Relaxed structures: P42/mnm FeF2(110) on Pmn21 Cu2HgSiS4(110)

3 cells of FeF2(110) on 1 of Cu2HgSiS4(110), with [1-10] along [001]; the film is strained by −0.6% and −4.3% in the plane and +1.2% along its normal. The learned potential PET-MAD placed the film on the substrate, for up to three pairs of terminations. DFT then relaxed up to 6 Å on each side of the interface, with the rest of the substrate held and the rest of the film rigid, and the same atoms of each slab alone.

The interface (20 Cu, 84 F, 42 Fe, 10 Hg, 40 S and 10 Si atoms), relaxed in r2SCAN+rVV10:
206
Lattice="6.249 0 0 0 9.9333 0 0 0 60.48" pbc="T T F"
S 2.653 6.354 6.818
Hg 0.293 6.778 7.334
S 5.318 8.932 7.314
Cu 3.236 8.271 7.811
S 2.356 3.084 7.931
Si 3.094 4.982 8.413
S 5.25 4.908 8.51
Cu 0.268 3.074 8.61
S 2.049 9.687 9.018
Si 6.173 9.505 9.184
S 5.309 1.482 9.556
Cu 3.021 1.746 9.626
S 2.293 5.674 10.308
Cu 0.012 5.895 10.326
S 5.701 8.095 10.746
Hg 3.151 8.056 10.765
Hg 0.061 2.349 11.778
S 2.575 2.302 11.786
Cu 3.132 4.486 12.082
S 5.402 4.717 12.15
Cu 0.008 8.818 12.83
S 2.277 8.924 13.047
Si 3.1 0.942 13.356
S 5.23 0.814 13.506
S 2.106 5.47 13.873
Si 6.225 5.343 14.024
S 5.402 7.294 14.333
Cu 3.132 7.399 14.549
S 2.277 1.568 15.229
Cu 0.008 1.798 15.298
S 5.702 3.997 15.612
Hg 3.166 3.953 15.665
Hg 0.042 8.116 16.613
S 2.578 8.071 16.666
Cu 3.132 0.337 16.98
S 5.402 0.568 17.049
Cu 0.008 4.669 17.729
S 2.277 4.775 17.945
Si 3.1 6.726 18.255
S 5.23 6.598 18.405
S 2.106 1.321 18.772
Si 6.225 1.194 18.922
S 5.402 3.145 19.232
Cu 3.132 3.25 19.448
S 2.277 7.352 20.128
Cu 0.008 7.583 20.197
S 5.702 9.782 20.511
Hg 3.166 9.737 20.564
Hg 0.042 3.967 21.512
S 2.578 3.922 21.565
Cu 3.132 6.121 21.879
S 5.402 6.352 21.948
Cu 0.008 0.52 22.628
S 2.277 0.626 22.844
Si 3.1 2.577 23.154
S 5.23 2.449 23.304
S 2.106 7.106 23.671
Si 6.225 6.978 23.821
S 5.402 8.929 24.13
Cu 3.132 9.034 24.347
S 2.277 3.203 25.027
Cu 0.008 3.434 25.096
Hg 3.189 5.581 25.426
S 5.702 5.626 25.42
S 2.496 9.698 26.448
Hg 6.213 9.915 26.419
Cu 3.086 1.961 26.829
S 5.347 2.359 26.898
Cu 6.162 6.157 27.672
S 2.202 6.325 27.681
S 5.128 8.156 27.945
Si 3.001 8.26 27.999
S 2.053 3.112 28.564
Si 6.178 2.997 28.795
Cu 3.275 4.93 29.092
Hg 3.252 1.101 29.504
S 5.469 4.875 29.465
Cu 0.058 9.273 29.489
S 2.186 8.805 29.921
S 5.654 1.43 30.177
F 5.074 8.353 30.921
F 2.614 5.193 31.247
F 2.33 1.832 31.584
F 0.545 3.599 32.416
F 0.567 6.801 32.4
Fe 5.599 5.177 32.49
Fe 2.477 6.787 32.466
Fe 5.65 1.868 32.583
Fe 2.483 3.593 32.572
F 4.409 3.534 32.678
Fe 5.52 8.453 32.716
F 0.56 0.13 32.753
F 4.352 6.689 32.846
Fe 2.452 0.292 32.899
F 4.353 0.275 32.869
F 2.373 5.215 33.932
F 2.456 8.412 33.887
F 2.417 2.024 34.037
F 5.676 1.893 34.585
F 5.69 5.163 34.59
F 5.656 8.459 34.665
F 1.294 0.202 35.904
F 3.718 0.209 35.854
Fe 5.631 0.221 35.936
F 3.719 3.545 35.931
Fe 5.629 3.536 35.899
Fe 2.484 5.183 35.921
F 3.714 6.829 35.905
Fe 5.626 6.794 35.93
Fe 2.506 8.479 35.929
Fe 2.5 1.884 35.98
F 1.287 6.847 35.968
F 1.281 3.535 36.062
F 5.623 1.866 37.255
F 5.623 5.177 37.255
F 5.623 8.488 37.255
F 2.498 1.865 37.925
F 2.498 5.176 37.925
F 2.498 8.487 37.925
F 0.589 0.177 39.24
Fe 2.497 0.208 39.242
F 4.406 0.241 39.243
Fe 5.622 1.865 39.242
F 0.589 3.488 39.24
Fe 2.497 3.519 39.242
F 4.406 3.552 39.243
Fe 5.622 5.176 39.242
F 0.589 6.799 39.24
Fe 2.497 6.831 39.242
F 4.406 6.863 39.243
Fe 5.622 8.487 39.242
F 2.499 1.866 40.558
F 2.499 5.177 40.558
F 2.499 8.488 40.558
F 5.623 1.865 41.228
F 5.623 5.176 41.228
F 5.623 8.487 41.228
F 1.282 0.241 42.547
F 3.714 0.177 42.543
Fe 5.622 0.208 42.545
Fe 2.497 1.865 42.545
F 3.714 3.488 42.543
Fe 5.622 3.519 42.545
F 1.282 3.552 42.547
Fe 2.497 5.176 42.545
F 3.714 6.799 42.543
Fe 5.622 6.831 42.545
F 1.282 6.863 42.547
Fe 2.497 8.487 42.545
F 5.623 1.866 43.862
F 5.623 5.177 43.862
F 5.623 8.488 43.862
F 2.498 1.865 44.532
F 2.498 5.176 44.532
F 2.498 8.487 44.532
F 0.589 0.177 45.847
Fe 2.497 0.208 45.849
Fe 5.622 1.865 45.849
F 0.589 3.488 45.847
Fe 2.497 3.519 45.849
Fe 5.622 5.176 45.849
F 0.589 6.799 45.847
Fe 2.497 6.831 45.849
Fe 5.622 8.487 45.849
F 4.406 0.241 45.85
F 4.406 3.552 45.85
F 4.406 6.863 45.85
F 2.499 1.866 47.165
F 2.499 5.177 47.165
F 2.499 8.488 47.165
F 5.623 1.865 47.835
F 5.623 5.176 47.835
F 5.623 8.487 47.835
F 1.285 0.21 49.115
F 3.721 0.21 49.13
Fe 5.626 0.21 49.063
F 1.285 3.521 49.115
F 3.721 3.521 49.13
Fe 5.626 3.521 49.063
F 1.285 6.832 49.115
F 3.721 6.832 49.13
Fe 5.626 6.832 49.063
Fe 2.5 1.865 49.183
Fe 2.5 5.177 49.183
Fe 2.5 8.488 49.183
F 5.63 1.867 50.366
F 5.63 5.178 50.366
F 5.63 8.489 50.366
F 2.496 1.864 51.146
F 2.496 5.176 51.146
F 2.496 8.487 51.146
Fe 5.631 1.864 52.295
Fe 5.631 5.175 52.295
Fe 5.631 8.486 52.295
F 0.537 0.21 52.528
F 4.47 0.208 52.495
F 0.537 3.521 52.528
F 4.47 3.52 52.495
F 0.537 6.832 52.528
F 4.47 6.831 52.495
Fe 2.504 0.211 52.62
Fe 2.504 3.522 52.62
Fe 2.504 6.833 52.62
F 2.51 1.866 53.693
F 2.51 5.177 53.693
F 2.51 8.489 53.693

The strained slab of P42/mnm FeF2(110) alone (84 F and 42 Fe atoms), relaxed in r2SCAN+rVV10:
126
Lattice="6.249 0 0 0 9.9333 0 0 0 35.84" pbc="T T F"
F 2.663 1.831 6.774
F 2.665 5.181 6.771
F 3.543 8.482 7.007
F 0.536 3.481 7.369
F 0.567 6.877 7.648
F 0.558 0.077 7.65
Fe 2.603 3.509 7.791
Fe 2.531 0.215 7.971
Fe 2.543 6.801 7.967
Fe 5.331 8.485 8.006
Fe 5.808 1.896 8.078
Fe 5.823 5.134 8.072
F 4.568 3.551 8.321
F 4.475 0.453 8.356
F 4.476 6.616 8.378
F 2.326 1.941 9.291
F 2.321 5.092 9.293
F 2.376 8.479 9.28
F 5.785 8.491 9.95
F 5.848 1.883 10.053
F 5.842 5.16 10.062
F 3.739 0.21 11.179
F 3.739 3.516 11.204
F 3.738 6.826 11.188
Fe 5.652 0.204 11.302
Fe 2.502 1.871 11.279
Fe 5.651 3.523 11.339
Fe 2.502 5.165 11.278
Fe 5.651 6.834 11.296
Fe 2.514 8.484 11.29
F 1.313 0.2 11.398
F 1.313 6.837 11.399
F 1.312 3.517 11.489
F 5.625 1.863 12.615
F 5.625 5.174 12.615
F 5.625 8.485 12.615
F 2.499 1.862 13.285
F 2.499 5.173 13.285
F 2.499 8.484 13.285
F 0.591 0.175 14.6
Fe 2.498 0.206 14.602
F 4.407 0.238 14.603
Fe 5.623 1.862 14.601
F 0.591 3.486 14.6
Fe 2.498 3.517 14.602
F 4.407 3.549 14.603
Fe 5.623 5.173 14.601
F 0.591 6.797 14.6
Fe 2.498 6.828 14.602
F 4.407 6.86 14.603
Fe 5.623 8.484 14.601
F 2.5 1.863 15.918
F 2.5 5.174 15.918
F 2.5 8.485 15.918
F 5.624 1.862 16.588
F 5.624 5.173 16.588
F 5.624 8.484 16.588
F 1.283 0.238 17.907
F 3.715 0.175 17.903
Fe 5.623 0.206 17.905
Fe 2.499 1.862 17.905
F 1.283 3.549 17.907
F 3.715 3.486 17.903
Fe 5.623 3.517 17.905
Fe 2.499 5.173 17.905
F 3.715 6.797 17.903
Fe 5.623 6.828 17.905
F 1.283 6.86 17.907
Fe 2.499 8.484 17.905
F 5.625 1.863 19.221
F 5.625 5.174 19.221
F 5.625 8.485 19.221
F 2.499 1.862 19.892
F 2.499 5.173 19.892
F 2.499 8.484 19.892
F 0.591 0.175 21.206
Fe 2.498 0.206 21.208
F 4.407 0.238 21.21
Fe 5.623 1.862 21.208
F 0.591 3.486 21.206
Fe 2.498 3.517 21.208
F 4.407 3.549 21.21
Fe 5.623 5.173 21.208
F 0.591 6.797 21.206
Fe 2.498 6.828 21.208
F 4.407 6.86 21.21
Fe 5.623 8.484 21.208
F 2.5 1.863 22.525
F 2.5 5.174 22.525
F 2.5 8.485 22.525
F 5.624 1.862 23.195
F 5.624 5.173 23.195
F 5.624 8.484 23.195
Fe 5.628 0.207 24.423
Fe 5.628 3.518 24.423
Fe 5.628 6.83 24.423
F 1.286 0.207 24.475
F 3.722 0.207 24.49
Fe 2.502 1.863 24.543
F 1.286 3.519 24.475
F 3.722 3.518 24.49
Fe 2.502 5.174 24.543
F 1.286 6.83 24.475
F 3.722 6.829 24.49
Fe 2.502 8.485 24.543
F 5.631 1.864 25.725
F 5.631 5.175 25.725
F 5.631 8.486 25.725
F 2.498 1.862 26.506
F 2.498 5.173 26.506
F 2.498 8.484 26.506
Fe 5.632 1.861 27.655
Fe 5.632 5.173 27.655
Fe 5.632 8.484 27.655
F 0.538 0.207 27.888
F 4.472 0.206 27.855
F 0.538 3.518 27.888
F 4.472 3.517 27.855
F 0.538 6.83 27.888
F 4.472 6.828 27.855
Fe 2.505 0.208 27.98
Fe 2.505 3.519 27.98
Fe 2.505 6.831 27.98
F 2.511 1.864 29.052
F 2.511 5.175 29.052
F 2.511 8.486 29.052
